Relaxed structures: Ge/Si0.40625Ge0.5Sn0.09375 on Ge(110)

Each layer is strained to the substrate's lattice, and an alloy is one quasirandom cell.

A superlattice of the two layers (Ge96Si26Sn6), relaxed in r2SCAN:
128
Lattice="7.9903 0 0 0 11.3 0 0 0 31.9159" pbc="T T T"
Ge 1.982 4.287 1.028
Ge 6.011 4.288 0.994
Ge 0.011 5.704 1.036
Ge 3.986 5.686 0.952
Ge 1.99 9.832 0.963
Ge 6.007 9.829 1.007
Ge 0.007 11.286 0.959
Ge 3.996 11.207 1.109
Ge 4 1.394 3.033
Ge 7.987 1.398 2.973
Ge 2 2.81 2.984
Ge 5.992 2.826 2.974
Ge 4 7.066 2.986
Ge 7.988 7.071 3.045
Ge 1.992 8.468 3.001
Ge 6.002 8.477 3.036
Ge 3.996 0.007 5.033
Ge 7.989 0.005 4.995
Ge 1.999 4.219 4.992
Ge 5.992 4.221 4.993
Ge 0.001 5.629 5.01
Ge 3.995 5.639 4.985
Ge 2 9.893 4.996
Ge 5.99 9.894 5.02
Ge 0 1.409 7.004
Ge 3.993 1.415 7.015
Ge 1.997 2.823 7.002
Ge 5.992 2.823 7.005
Ge 0 7.049 7.002
Ge 3.994 7.051 6.995
Ge 1.995 8.469 6.996
Ge 5.994 8.464 7.002
Ge 1.994 4.234 9
Ge 5.993 4.234 9.009
Ge 0 5.649 9.006
Ge 3.992 5.648 9.009
Ge 1.997 9.876 9.005
Ge 5.99 9.877 8.997
Ge 3.994 11.288 8.987
Ge 7.989 11.292 9.006
Ge 3.992 1.395 10.971
Ge 7.989 1.4 11.014
Ge 1.998 2.813 10.993
Ge 5.988 2.814 11.008
Ge 3.993 7.054 11.022
Ge 7.989 7.068 10.997
Ge 1.997 8.476 11.021
Ge 5.989 8.472 10.997
Ge 1.984 4.231 12.986
Ge 6.003 4.233 13.008
Ge 0 5.643 12.976
Ge 3.991 5.642 13.034
Ge 1.993 9.875 13.04
Ge 5.992 9.876 12.996
Ge 3.995 11.296 12.962
Ge 7.985 11.297 13.029
Ge 4.001 1.486 14.88
Ge 1.979 2.833 14.989
Ge 6.011 2.865 15.041
Ge 7.981 6.993 15.006
Ge 1.968 8.443 15.05
Ge 6.012 8.441 14.976
Ge 7.986 1.375 15.066
Ge 3.996 7.042 15.061
Ge 2.006 4.277 16.969
Si 5.979 4.273 17.004
Si 4.011 5.637 17.022
Si 7.968 5.593 16.964
Si 1.889 9.808 17.029
Ge 6.096 9.813 16.99
Si 0.028 11.247 17.022
Sn 3.966 11.288 16.971
Si 5.989 8.32 18.846
Ge 0.025 1.422 18.944
Ge 0.017 7.026 18.889
Si 3.973 7.054 18.923
Si 1.991 8.423 18.933
Si 3.968 1.526 18.987
Ge 5.983 2.848 18.965
Ge 2.004 2.896 18.996
Ge 3.903 0 20.797
Si 1.972 4.315 20.945
Ge 6.02 4.307 20.945
Ge 0.03 5.692 20.922
Ge 1.984 9.804 20.936
Sn 5.995 9.804 20.917
Ge 0.081 0.043 20.963
Ge 3.966 5.711 20.968
Sn 3.985 1.509 22.863
Ge 1.901 2.984 22.931
Ge 0.03 1.421 22.994
Ge 6.103 2.953 22.975
Ge 0.015 7.041 22.972
Si 3.979 7.071 23.001
Si 2.008 8.446 22.975
Si 5.98 8.357 23.024
Si 5.998 4.326 24.947
Si 4.007 5.678 24.926
Si 1.883 9.769 24.939
Ge 6.117 9.768 24.948
Si 0.039 11.245 24.932
Ge 1.995 4.333 24.954
Si 7.979 5.648 24.95
Sn 3.972 11.209 25.049
Si 3.98 7.069 26.85
Si 6 8.33 26.841
Ge 0.025 1.421 26.863
Ge 2.007 2.896 26.944
Ge 5.988 2.864 26.891
Ge 0.017 7.033 26.892
Si 1.987 8.419 26.868
Si 3.978 1.53 27.001
Ge 3.903 0.023 28.827
Ge 0.087 0.052 28.888
Si 1.986 4.307 28.908
Ge 6.009 4.301 28.89
Ge 0.031 5.683 28.913
Ge 3.969 5.712 28.882
Ge 1.993 9.822 28.851
Sn 5.993 9.826 28.9
Ge 0.033 1.454 30.894
Ge 6.081 2.913 30.893
Ge 1.92 2.979 30.899
Ge 0.023 7.102 30.929
Si 3.976 7.083 30.897
Si 2.034 8.473 30.879
Sn 3.974 1.442 30.961
Si 5.96 8.382 31.009
